Relaxed point defects in LaPt3P (I4mm)

Each is one defect in a periodic cell, named by the atoms that it adds and removes. Nearby atoms may have rearranged, and its site needn't be the most stable one. Unless it was free, the lattice is the bulk crystal's, which may come from another functional.

One interstitial He atom (HeLa3P3Pt9), relaxed in r2SCAN with the lattice free:
16
Lattice="-4.1905 4.2014 0 2.0951 -2.1008 5.4315 16.6507 -4.312 0.0003" pbc="T T T"
He 10.385 -0.156 0.141
La 4.155 -0.101 0.11
La 8.184 -0.141 0.093
La -4.066 4.14 0.093
P 10.4 -2.267 1.547
P 14.56 -2.247 1.547
P 2.059 2 1.51
Pt 14.575 -4.358 2.741
Pt 12.48 -2.257 2.704
Pt 8.323 -2.245 2.671
Pt 2.064 -0.075 2.723
Pt 6.245 -0.127 2.723
Pt -0.014 2.043 2.671
Pt 12.497 -4.477 4.648
Pt 4.155 -0.101 4.634
Pt 0.002 0.073 4.648
